Relaxed crystal structures

Nb5Te2 (I4/mmm), relaxed in r2SCAN+rVV10:
{"group": "I4/mmm", "cell": {"a": 3.449, "c": 24.83}, "sites": [["Nb", "2a", 0, 0, 0], ["Nb", "4e", 0, 0, 0.1261], ["Nb", "4e", 0, 0, 0.4365], ["Te", "4e", 0, 0, 0.314]]}
